Relaxed structures from a DFT study of Sb on Zr's site in HfZrO4 (P-1)

They can include metastable forms and reference structures, such as a clean host or a free molecule. Learned potentials proposed many of the starting structures, and made any amorphous part.

A periodic cell (Hf12O48SbZr11, charge +1), relaxed in r2SCAN:
72
Lattice="-6.0065 5.1987 -5.2178 -6.0416 -5.2094 -5.2139 -3.3502 0.0228 10.493" pbc="T T T"
O -8.568 -0.858 -6.995
Sb -10.247 0.19 -6.787
Hf -7.37 -2.401 -6.286
Hf -7.355 2.788 -6.317
O -9.125 1.662 -6.031
O -10.889 -1.176 -5.381
O -6.282 -3.921 -5.066
O -11.388 1.281 -5.078
O -6.257 1.271 -5.112
O -8.115 -1.733 -4.405
O -8.117 3.434 -4.435
Hf -9.82 -2.814 -4.106
Hf -9.845 2.38 -4.102
Zr -12.062 -0.194 -3.666
Zr -6.926 -0.213 -3.694
O -8.652 0.884 -3.4
O -5.355 -1.375 -2.713
O -10.477 -1.35 -2.719
O -5.244 3.904 -2.694
O -10.963 1.366 -2.457
O -5.819 1.39 -2.493
O -5.775 -3.911 -2.406
O -7.641 -0.866 -1.769
O -2.522 -0.898 -1.793
O -7.627 4.309 -1.809
O -12.774 -0.868 -1.746
Zr -9.365 0.231 -1.49
Zr -4.239 0.226 -1.507
Zr -14.501 0.225 -1.449
Hf -6.462 2.821 -1.065
Hf -6.481 -2.373 -1.04
O -8.19 -3.468 -0.765
O -3.043 1.741 -0.796
O -8.172 1.752 -0.774
O -10.024 -1.272 -0.085
O -4.909 -1.259 -0.09
O -5.357 1.321 0.136
O -10.492 1.288 0.158
O -7.224 -1.733 0.844
O -7.165 3.468 0.828
O -12.347 -1.723 0.855
Hf -8.948 -2.812 1.13
Hf -8.913 2.404 1.124
Zr -11.13 -0.21 1.537
Zr -6.027 -0.203 1.55
Zr -0.927 -0.24 1.507
O -7.784 -4.315 1.85
O -7.758 0.887 1.836
O -2.61 0.897 1.813
O -12.898 0.873 1.904
O -9.622 -1.343 2.546
O -4.443 -1.345 2.525
O -9.556 3.85 2.553
O -10.082 -3.841 2.799
O -10.068 1.362 2.766
O -4.919 1.362 2.759
O -6.757 -0.871 3.464
Zr -3.347 0.23 3.739
Zr -8.477 0.236 3.756
Hf -5.58 -2.37 4.178
Hf -5.558 2.831 4.164
O -7.293 -3.465 4.493
O -7.279 1.753 4.464
O -4.001 -1.265 5.148
O -9.137 -1.268 5.162
O -9.144 3.931 5.167
O -4.473 1.294 5.38
O -6.325 -1.73 6.079
Hf -8.014 2.403 6.344
Hf -8.048 -2.777 6.361
Zr -5.13 -0.205 6.789
O -6.868 0.887 7.069

A periodic cell (Hf12O48SbZr11, charge -1), relaxed in r2SCAN:
72
Lattice="-6.0065 5.1987 -5.2178 -6.0416 -5.2094 -5.2139 -3.3502 0.0228 10.493" pbc="T T T"
O -8.385 -0.859 -7.032
Sb -10.127 0.206 -6.777
Hf -7.352 -2.432 -6.296
Hf -7.34 2.825 -6.297
O -9.059 1.798 -6.004
O -11.007 -1.408 -5.174
O -6.28 -3.954 -5.149
O -6.262 1.258 -5.106
O -11.48 1.37 -4.957
O -8.118 -1.761 -4.401
O -8.104 3.468 -4.404
Hf -9.858 -2.819 -4.104
Hf -9.831 2.383 -4.109
Zr -12.039 -0.226 -3.679
Zr -6.921 -0.241 -3.684
O -8.653 0.86 -3.41
O -5.414 3.739 -2.772
O -10.446 -1.361 -2.652
O -5.297 -1.343 -2.716
O -5.956 -3.763 -2.598
O -5.833 1.305 -2.47
O -10.937 1.343 -2.422
O -12.772 -0.877 -1.753
O -7.629 -0.89 -1.776
O -2.492 -0.854 -1.79
O -7.633 4.334 -1.761
Zr -14.506 0.22 -1.481
Zr -9.357 0.214 -1.483
Zr -4.248 0.211 -1.497
Hf -6.452 -2.418 -1.07
Hf -6.457 2.817 -1.058
O -8.207 -3.458 -0.789
O -8.174 1.735 -0.774
O -3.065 1.768 -0.818
O -10.034 -1.279 -0.069
O -4.897 -1.279 -0.096
O -5.376 1.237 0.132
O -10.494 1.28 0.154
O -7.251 -1.707 0.819
O -7.277 3.504 0.828
O -12.361 -1.734 0.865
Hf -8.932 -2.821 1.114
Hf -8.931 2.401 1.119
Zr -11.116 -0.227 1.533
Zr -6.039 -0.228 1.533
Zr -0.894 -0.224 1.531
O -7.789 -4.33 1.831
O -2.668 0.833 1.792
O -12.86 0.902 1.807
O -7.763 0.887 1.83
O -9.516 -1.358 2.524
O -4.462 -1.36 2.521
O -9.568 3.863 2.528
O -10.095 -3.837 2.758
O -10.061 1.374 2.773
O -4.954 1.365 2.755
O -6.753 -0.868 3.467
Zr -8.486 0.225 3.742
Zr -3.349 0.225 3.719
Hf -5.588 -2.384 4.174
Hf -5.567 2.821 4.173
O -7.314 -3.45 4.448
O -7.291 1.748 4.445
O -4.025 -1.272 5.132
O -9.116 3.937 5.138
O -9.143 -1.277 5.164
O -4.482 1.287 5.362
O -6.34 -1.726 6.07
Hf -8.081 -2.799 6.348
Hf -8.05 2.38 6.35
Zr -5.148 -0.211 6.772
O -6.87 0.89 7.061

A periodic cell (Hf12O48SbZr11, atomic moments summing to 0.9 μB), relaxed in r2SCAN:
72
Lattice="-6.0065 5.1987 -5.2178 -6.0416 -5.2094 -5.2139 -3.3502 0.0228 10.493" pbc="T T T"
O -8.482 -0.868 -7.021
Sb -10.189 0.198 -6.793
Hf -7.358 -2.416 -6.288
Hf -7.346 2.81 -6.305
O -9.09 1.744 -6.015
O -10.941 -1.301 -5.272
O -6.28 -3.932 -5.104
O -6.256 1.269 -5.105
O -11.442 1.337 -5.006
O -8.115 -1.742 -4.401
O -8.107 3.456 -4.415
Hf -9.841 -2.811 -4.106
Hf -9.837 2.385 -4.102
Zr -12.047 -0.207 -3.67
Zr -6.923 -0.223 -3.687
O -8.65 0.878 -3.402
O -10.461 -1.353 -2.682
O -5.325 -1.35 -2.714
O -5.314 3.829 -2.727
O -5.854 -3.831 -2.505
O -5.824 1.356 -2.479
O -10.947 1.357 -2.434
O -7.634 -0.877 -1.773
O -2.505 -0.873 -1.79
O -7.626 4.324 -1.783
O -12.772 -0.87 -1.747
Zr -14.501 0.225 -1.461
Zr -9.357 0.226 -1.483
Zr -4.241 0.225 -1.501
Hf -6.462 -2.392 -1.052
Hf -6.455 2.823 -1.058
O -8.194 -3.461 -0.773
O -8.17 1.744 -0.768
O -3.05 1.754 -0.802
O -10.026 -1.273 -0.076
O -4.901 -1.263 -0.092
O -5.367 1.283 0.139
O -10.492 1.287 0.16
O -7.238 -1.713 0.833
O -7.217 3.486 0.834
O -12.351 -1.724 0.858
Hf -8.935 -2.815 1.124
Hf -8.92 2.405 1.126
Zr -11.116 -0.22 1.534
Zr -6.032 -0.212 1.543
Zr -0.907 -0.227 1.521
O -7.782 -4.32 1.845
O -7.759 0.891 1.838
O -2.633 0.873 1.807
O -12.877 0.887 1.856
O -9.57 -1.349 2.538
O -4.451 -1.348 2.525
O -9.559 3.86 2.543
O -10.085 -3.838 2.781
O -10.065 1.368 2.774
O -4.933 1.366 2.759
O -6.754 -0.868 3.467
Zr -3.345 0.232 3.732
Zr -8.479 0.234 3.752
Hf -5.582 -2.374 4.179
Hf -5.561 2.829 4.17
O -7.301 -3.455 4.475
O -7.283 1.752 4.457
O -4.011 -1.266 5.142
O -9.14 -1.268 5.165
O -9.129 3.938 5.156
O -4.473 1.294 5.374
O -6.331 -1.726 6.079
Hf -8.064 -2.781 6.357
Hf -8.029 2.397 6.351
Zr -5.138 -0.204 6.783
O -6.866 0.895 7.067

A periodic cell (Hf12O48SbZr11, charge +1), relaxed in r2SCAN:
72
Lattice="-6.0065 5.1987 -5.2178 -6.0416 -5.2094 -5.2139 -3.3502 0.0228 10.493" pbc="T T T"
O -8.569 -0.889 -7.016
Sb -10.24 0.147 -6.829
Hf -7.376 -2.424 -6.286
Hf -7.377 2.766 -6.32
O -9.169 1.626 -6.033
O -10.906 -1.148 -5.399
O -6.293 -3.941 -5.056
O -6.274 1.249 -5.113
O -11.458 1.328 -5.008
O -8.131 -1.743 -4.413
O -8.142 3.416 -4.449
Hf -9.829 -2.83 -4.104
Hf -9.875 2.358 -4.093
Zr -12.075 -0.19 -3.667
Zr -6.941 -0.235 -3.689
O -8.665 0.869 -3.399
O -10.494 -1.366 -2.729
O -5.368 -1.399 -2.711
O -5.253 3.88 -2.711
O -5.831 1.37 -2.493
O -5.769 -3.943 -2.388
O -10.966 1.346 -2.433
O -7.655 -0.891 -1.775
O -2.543 -0.923 -1.798
O -7.646 4.283 -1.823
O -12.792 -0.884 -1.748
Zr -9.37 0.211 -1.488
Zr -4.254 0.214 -1.508
Zr -14.514 0.207 -1.443
Hf -6.477 2.808 -1.066
Hf -6.482 -2.397 -1.026
O -8.198 -3.492 -0.762
O -8.177 1.733 -0.771
O -3.054 1.724 -0.794
O -10.041 -1.292 -0.093
O -4.924 -1.256 -0.087
O -5.367 1.323 0.139
O -10.494 1.274 0.163
O -12.36 -1.739 0.847
O -7.258 -1.722 0.836
O -7.177 3.466 0.819
Hf -8.957 -2.829 1.128
Hf -8.922 2.393 1.126
Zr -0.949 -0.27 1.499
Zr -11.125 -0.233 1.522
Zr -6.044 -0.214 1.548
O -7.767 0.885 1.844
O -2.619 0.886 1.815
O -7.805 -4.328 1.86
O -12.899 0.848 1.882
O -9.624 -1.364 2.543
O -4.462 -1.362 2.525
O -9.573 3.832 2.553
O -10.102 -3.864 2.805
O -10.087 1.34 2.768
O -4.927 1.343 2.76
O -6.771 -0.888 3.46
Zr -3.362 0.215 3.743
Zr -8.493 0.217 3.755
Hf -5.594 -2.386 4.18
Hf -5.576 2.815 4.156
O -7.308 -3.479 4.493
O -7.293 1.732 4.463
O -4.014 -1.28 5.149
O -9.147 -1.289 5.163
O -9.167 3.907 5.16
O -4.486 1.278 5.381
O -6.338 -1.747 6.08
Hf -8.026 2.38 6.338
Hf -8.058 -2.792 6.361
Zr -5.142 -0.221 6.789
O -6.88 0.87 7.068

A periodic cell (Hf24O96SbZr23, charge +1), relaxed in r2SCAN:
144
Lattice="4.2063 -10.4216 -5.2528 -4.2767 -10.3946 5.2606 -6.9153 -0.0147 -10.4522" pbc="T T T"
Zr -3.632 -10.664 -14.197
O -2.435 -9.137 -12.894
O -4.325 -11.313 -12.284
O -4.313 -6.096 -12.261
Sb -0.906 -10.245 -12.07
Hf -3.17 -12.813 -11.559
Hf -3.15 -7.604 -11.534
O -4.877 -13.887 -11.271
O -4.863 -8.691 -11.266
O -1.555 -11.595 -10.659
O -6.736 -16.907 -10.568
O -6.714 -11.703 -10.572
O -6.709 -6.498 -10.572
O -6.69 -1.294 -10.561
O -2.06 -9.14 -10.345
O -3.924 -17.369 -9.657
O -3.871 -12.172 -9.661
O -3.896 -6.959 -9.653
Hf -5.639 -18.421 -9.373
Hf -5.625 -13.236 -9.371
Hf -0.508 -8.05 -9.373
Hf -5.626 -8.026 -9.37
Hf -5.575 -2.826 -9.389
Zr -7.874 -15.844 -8.928
Zr -2.728 -15.84 -8.947
Zr -7.85 -10.642 -8.932
Zr -2.724 -10.619 -8.941
Zr -7.837 -5.431 -8.938
Zr -2.696 -5.438 -8.945
O -4.464 -14.756 -8.664
O -4.453 -9.539 -8.662
O 0.686 -9.547 -8.672
O -4.425 -4.336 -8.666
O -6.306 -17.008 -7.951
O -6.259 -11.775 -7.958
O -1.143 -11.781 -7.996
O -6.25 -6.554 -7.957
O -1.122 -6.579 -7.968
O -6.151 -1.305 -7.93
O -6.763 -14.27 -7.72
O -1.639 -14.277 -7.736
O -6.753 -9.052 -7.721
O -1.626 -9.065 -7.73
O -6.73 -3.815 -7.736
O -3.473 -16.527 -7.041
O -8.566 -11.292 -7.01
O -3.437 -11.291 -7.022
O 1.692 -11.303 -7.045
O -8.555 -6.082 -7.011
O -3.423 -6.08 -7.023
Zr -0.035 -10.2 -6.76
Zr -5.186 -15.404 -6.739
Zr -5.164 -10.189 -6.748
Zr -5.15 -4.98 -6.749
Hf -2.296 -18.031 -6.333
Hf -7.394 -12.805 -6.309
Hf -2.274 -12.811 -6.327
Hf -7.383 -7.589 -6.31
Hf -2.256 -7.597 -6.316
O -4.067 -19.17 -6.043
O -9.115 -13.874 -6.009
O -3.991 -13.892 -6.033
O -9.092 -8.684 -5.994
O -3.979 -8.667 -6.033
O 1.164 -8.688 -6.045
O -3.953 -3.465 -6.035
O -0.738 -16.916 -5.362
O -0.707 -11.703 -5.36
O -5.854 -16.894 -5.326
O -5.82 -11.693 -5.339
O -5.82 -6.472 -5.335
O -0.682 -6.488 -5.35
O -1.185 -14.355 -5.121
O -6.311 -14.337 -5.1
O -6.296 -9.13 -5.104
O -1.163 -9.139 -5.12
O -6.268 -3.892 -5.107
O -1.151 -3.926 -5.127
O -3.066 -17.389 -4.457
O -3.026 -12.162 -4.42
O 2.107 -12.162 -4.443
O -8.141 -12.138 -4.406
O -3.005 -6.946 -4.419
O 2.124 -6.946 -4.449
O -2.982 -1.741 -4.426
Hf 0.379 -13.239 -4.155
Hf 0.405 -8.023 -4.154
Hf -4.74 -13.237 -4.133
Hf -4.719 -8.018 -4.133
Hf -4.688 -2.821 -4.13
Zr -1.858 -15.861 -3.723
Zr -6.919 -10.632 -3.72
Zr -1.831 -10.639 -3.715
Zr -1.805 -5.43 -3.711
O -3.583 -14.758 -3.435
O 1.558 -14.741 -3.446
O -8.69 -9.549 -3.36
O -3.565 -9.541 -3.429
O 1.596 -9.522 -3.44
O -3.541 -4.325 -3.428
O -0.264 -16.975 -2.742
O -5.414 -11.767 -2.71
O -0.242 -11.77 -2.742
O -5.365 -6.57 -2.714
O -0.225 -6.564 -2.737
O -0.758 -19.467 -2.484
O -5.876 -14.256 -2.478
O -0.755 -14.265 -2.507
O -5.867 -9.061 -2.484
O -0.724 -9.059 -2.504
O -0.713 -3.852 -2.508
O -2.574 -16.506 -1.805
O -7.712 -11.265 -1.765
O -2.551 -11.29 -1.795
O -2.533 -6.082 -1.796
Zr -4.293 -15.39 -1.503
Zr 0.831 -15.392 -1.532
Zr -4.27 -10.185 -1.5
Zr 0.852 -10.187 -1.526
Zr -4.263 -4.986 -1.504
Zr 0.872 -4.984 -1.531
Hf -1.399 -18.002 -1.081
Hf -6.508 -12.803 -1.05
Hf -1.377 -12.8 -1.088
Hf -1.362 -7.594 -1.089
Hf -1.345 -2.396 -1.091
O -3.097 -13.876 -0.797
O -3.082 -8.669 -0.795
O -3.066 -3.468 -0.799
O -4.939 -11.682 -0.095
O -0.279 -14.331 0.114
O -5.408 -9.127 0.135
O -0.272 -9.128 0.112
O -0.245 -3.925 0.106
O -0.299 -19.528 0.153
O -2.127 -12.144 0.81
O -2.118 -6.935 0.809
Hf -3.848 -13.214 1.103
Hf -3.832 -8.016 1.103
Zr -6.064 -10.619 1.553
O -2.681 -14.727 1.812
O -2.662 -9.523 1.816
O -4.478 -11.757 2.526
Zr -3.379 -10.179 3.735

A periodic cell (Hf24O96SbZr23, charge -1), relaxed in r2SCAN:
144
Lattice="4.2063 -10.4216 -5.2528 -4.2767 -10.3946 5.2606 -6.9153 -0.0147 -10.4522" pbc="T T T"
Zr -3.594 -10.654 -14.17
O -2.617 -8.979 -13.085
O -4.3 -6.108 -12.259
O -4.332 -11.296 -12.248
Sb -0.774 -10.214 -12.047
Hf -3.119 -7.638 -11.552
Hf -3.161 -12.815 -11.54
O -4.885 -13.899 -11.259
O -4.87 -8.676 -11.267
O -6.74 -16.913 -10.56
O -6.735 -11.705 -10.56
O -6.707 -6.499 -10.559
O -6.683 -1.299 -10.586
O -1.671 -11.841 -10.439
O -2.137 -9.039 -10.221
O -3.932 -17.367 -9.654
O -3.984 -12.127 -9.654
O -3.921 -6.925 -9.656
Hf -5.676 -18.436 -9.372
Hf -5.637 -13.238 -9.358
Hf -5.607 -8.035 -9.364
Hf -0.489 -8.036 -9.374
Hf -5.601 -2.852 -9.37
Zr -2.701 -10.649 -8.952
Zr -7.859 -15.856 -8.91
Zr -2.736 -15.862 -8.943
Zr -7.843 -10.645 -8.919
Zr -7.824 -5.444 -8.914
Zr -2.699 -5.446 -8.948
O -4.457 -14.745 -8.656
O 0.684 -9.557 -8.684
O -4.456 -9.549 -8.653
O -4.421 -4.343 -8.652
O -1.109 -6.577 -7.963
O -6.325 -1.475 -8.004
O -6.246 -16.946 -7.942
O -6.272 -11.777 -7.939
O -1.104 -11.778 -7.924
O -6.245 -6.586 -7.942
O -6.77 -14.262 -7.705
O -1.628 -14.266 -7.731
O -6.761 -9.068 -7.709
O -1.595 -9.074 -7.69
O -6.738 -3.909 -7.697
O -3.428 -16.476 -7.009
O -8.572 -11.293 -6.998
O -3.429 -11.296 -7.024
O 1.709 -11.296 -7.048
O -8.558 -6.099 -7.004
O -3.409 -6.094 -7.017
Zr -5.156 -10.194 -6.751
Zr -5.177 -15.396 -6.735
Zr -0.026 -10.204 -6.746
Zr -5.149 -4.999 -6.73
Hf -2.263 -17.996 -6.311
Hf -7.401 -12.805 -6.293
Hf -2.253 -12.803 -6.314
Hf -7.385 -7.605 -6.296
Hf -2.239 -7.608 -6.312
O 1.164 -8.675 -6.051
O -3.984 -19.012 -6.011
O -9.117 -13.883 -6.017
O -3.975 -13.876 -6.029
O -9.106 -8.676 -6.015
O -3.957 -8.682 -6.027
O -3.957 -3.458 -6.039
O -5.842 -16.875 -5.319
O -0.695 -16.898 -5.343
O -5.817 -11.698 -5.337
O -0.686 -11.696 -5.33
O -5.803 -6.515 -5.327
O -0.672 -6.496 -5.344
O -6.305 -14.331 -5.092
O -1.167 -14.342 -5.115
O -6.275 -9.14 -5.11
O -1.148 -9.139 -5.099
O -6.273 -3.982 -5.097
O -1.131 -3.945 -5.114
O -3.018 -17.348 -4.401
O -3.001 -12.158 -4.415
O 2.108 -12.156 -4.448
O -8.149 -12.148 -4.387
O -2.988 -6.96 -4.408
O 2.139 -6.963 -4.436
O -2.983 -1.756 -4.421
Hf -4.719 -13.239 -4.131
Hf 0.404 -13.23 -4.145
Hf -4.711 -8.025 -4.13
Hf 0.421 -8.035 -4.14
Hf -4.719 -2.818 -4.12
Zr -1.829 -15.843 -3.705
Zr -6.899 -10.648 -3.724
Zr -1.81 -10.639 -3.698
Zr -1.8 -5.438 -3.698
O 1.552 -9.569 -3.451
O 1.565 -14.75 -3.44
O -3.56 -14.745 -3.416
O -8.647 -9.513 -3.438
O -3.544 -9.543 -3.425
O -3.528 -4.354 -3.426
O -0.251 -16.98 -2.727
O -5.308 -11.78 -2.735
O -0.236 -11.78 -2.722
O -5.34 -6.558 -2.716
O -0.213 -6.573 -2.727
O -0.767 -19.465 -2.514
O -5.864 -14.265 -2.471
O -0.738 -14.264 -2.491
O -0.729 -9.058 -2.485
O -5.843 -9.043 -2.49
O -0.7 -3.856 -2.495
O -2.552 -16.487 -1.778
O -7.517 -11.253 -1.787
O -2.535 -11.283 -1.776
O -2.516 -6.083 -1.779
Zr -4.281 -15.4 -1.497
Zr 0.843 -15.394 -1.517
Zr -4.274 -10.191 -1.506
Zr 0.866 -10.193 -1.513
Zr -4.247 -4.979 -1.508
Zr 0.886 -4.998 -1.522
Hf -1.391 -18.012 -1.082
Hf -6.486 -12.824 -1.05
Hf -1.373 -12.804 -1.076
Hf -1.354 -7.6 -1.075
Hf -1.337 -2.388 -1.083
O -3.098 -13.872 -0.791
O -3.078 -8.669 -0.796
O -3.058 -3.464 -0.798
O -4.929 -11.694 -0.092
O -0.309 -19.552 0.077
O -0.294 -14.343 0.123
O -5.395 -9.129 0.13
O -0.269 -9.132 0.125
O -0.25 -3.932 0.119
O -2.125 -12.155 0.829
O -2.106 -6.953 0.827
Hf -3.841 -13.224 1.116
Hf -3.828 -8.02 1.106
Zr -6.073 -10.627 1.539
O -2.677 -14.742 1.816
O -2.664 -9.537 1.806
O -4.482 -11.76 2.515
Zr -3.39 -10.179 3.728

A periodic cell (Hf24O96SbZr23, atomic moments summing to 0.9 μB), relaxed in r2SCAN:
144
Lattice="4.2063 -10.4216 -5.2528 -4.2767 -10.3946 5.2606 -6.9153 -0.0147 -10.4522" pbc="T T T"
Zr -3.607 -10.655 -14.181
O -2.514 -9.053 -12.995
O -4.321 -11.302 -12.263
O -4.306 -6.098 -12.258
Sb -0.846 -10.232 -12.07
Hf -3.161 -12.815 -11.546
Hf -3.132 -7.619 -11.542
O -4.881 -13.892 -11.262
O -4.866 -8.681 -11.265
O -6.738 -16.909 -10.561
O -6.722 -11.702 -10.564
O -6.707 -6.496 -10.564
O -6.685 -1.294 -10.57
O -1.607 -11.732 -10.546
O -2.104 -9.084 -10.278
O -3.923 -12.156 -9.653
O -3.909 -6.94 -9.653
O -3.926 -17.372 -9.648
Hf -5.66 -18.425 -9.37
Hf -5.63 -13.237 -9.363
Hf -5.615 -8.029 -9.365
Hf -0.497 -8.042 -9.372
Hf -5.588 -2.834 -9.375
Zr -2.731 -15.852 -8.941
Zr -7.865 -15.846 -8.917
Zr -7.846 -10.64 -8.923
Zr -2.709 -10.635 -8.945
Zr -7.83 -5.436 -8.924
Zr -2.698 -5.439 -8.945
O -4.46 -14.752 -8.658
O 0.684 -9.553 -8.676
O -4.455 -9.545 -8.656
O -4.424 -4.337 -8.658
O -1.122 -11.78 -7.953
O -1.116 -6.577 -7.964
O -6.22 -1.383 -7.96
O -6.273 -16.97 -7.947
O -6.264 -11.774 -7.948
O -6.248 -6.568 -7.946
O -6.766 -14.263 -7.71
O -1.634 -14.269 -7.732
O -6.755 -9.058 -7.713
O -1.608 -9.069 -7.707
O -6.732 -3.859 -7.715
O -3.447 -16.498 -7.02
O -8.567 -11.29 -7.002
O -3.432 -11.291 -7.018
O 1.702 -11.298 -7.044
O -8.554 -6.088 -7.003
O -3.416 -6.087 -7.019
Zr -5.181 -15.399 -6.735
Zr -5.159 -10.191 -6.747
Zr -0.028 -10.201 -6.749
Zr -5.148 -4.989 -6.738
Hf -2.28 -18.014 -6.321
Hf -7.397 -12.802 -6.3
Hf -2.263 -12.805 -6.316
Hf -7.384 -7.598 -6.299
Hf -2.246 -7.602 -6.311
O -4.022 -19.081 -6.029
O -9.116 -13.875 -6.011
O -3.983 -13.882 -6.028
O -9.1 -8.68 -6
O -3.968 -8.673 -6.028
O 1.165 -8.679 -6.047
O -3.953 -3.464 -6.034
O -0.715 -16.906 -5.351
O -5.847 -16.882 -5.32
O -5.817 -11.695 -5.334
O -0.695 -11.698 -5.341
O -5.813 -6.493 -5.33
O -0.675 -6.492 -5.344
O -6.308 -14.332 -5.095
O -1.174 -14.347 -5.116
O -6.288 -9.136 -5.103
O -1.154 -9.138 -5.106
O -6.272 -3.939 -5.098
O -1.139 -3.934 -5.118
O -3.039 -17.367 -4.429
O -3.014 -12.158 -4.412
O 2.114 -12.159 -4.439
O -8.142 -12.142 -4.396
O -2.996 -6.953 -4.411
O 2.135 -6.955 -4.439
O -2.982 -1.748 -4.424
Hf -4.729 -13.237 -4.129
Hf 0.394 -13.233 -4.147
Hf -4.715 -8.02 -4.13
Hf 0.414 -8.028 -4.145
Hf -4.708 -2.815 -4.125
Zr -1.842 -15.85 -3.713
Zr -6.905 -10.642 -3.723
Zr -1.82 -10.638 -3.704
Zr -1.803 -5.432 -3.704
O -3.57 -14.751 -3.423
O 1.562 -14.745 -3.441
O -8.67 -9.537 -3.401
O -3.555 -9.541 -3.425
O 1.579 -9.545 -3.444
O -3.534 -4.336 -3.426
O -0.257 -16.976 -2.733
O -5.366 -11.77 -2.719
O -0.237 -11.772 -2.729
O -5.351 -6.564 -2.713
O -0.219 -6.567 -2.73
O -0.761 -19.465 -2.498
O -5.87 -14.26 -2.472
O -0.746 -14.263 -2.497
O -5.857 -9.055 -2.485
O -0.723 -9.057 -2.492
O -0.705 -3.852 -2.499
O -2.562 -16.493 -1.789
O -7.622 -11.271 -1.784
O -2.543 -11.284 -1.783
O -2.524 -6.08 -1.785
Zr -4.288 -15.394 -1.498
Zr 0.839 -15.391 -1.521
Zr -4.271 -10.186 -1.501
Zr 0.862 -10.189 -1.519
Zr -4.255 -4.98 -1.505
Zr 0.88 -4.989 -1.523
Hf -1.394 -18.005 -1.081
Hf -1.374 -12.8 -1.08
Hf -1.357 -7.595 -1.08
Hf -1.339 -2.391 -1.085
Hf -6.496 -12.815 -1.047
O -3.097 -13.872 -0.792
O -3.079 -8.668 -0.794
O -3.061 -3.463 -0.797
O -4.935 -11.686 -0.092
O -0.303 -19.537 0.114
O -0.287 -14.335 0.12
O -5.4 -9.127 0.135
O -0.269 -9.129 0.12
O -0.245 -3.926 0.116
O -2.124 -12.147 0.822
O -2.109 -6.943 0.821
Hf -3.843 -13.217 1.112
Hf -3.829 -8.016 1.106
Zr -6.069 -10.622 1.548
O -2.679 -14.733 1.816
O -2.663 -9.529 1.813
O -4.48 -11.756 2.522
Zr -3.384 -10.178 3.733
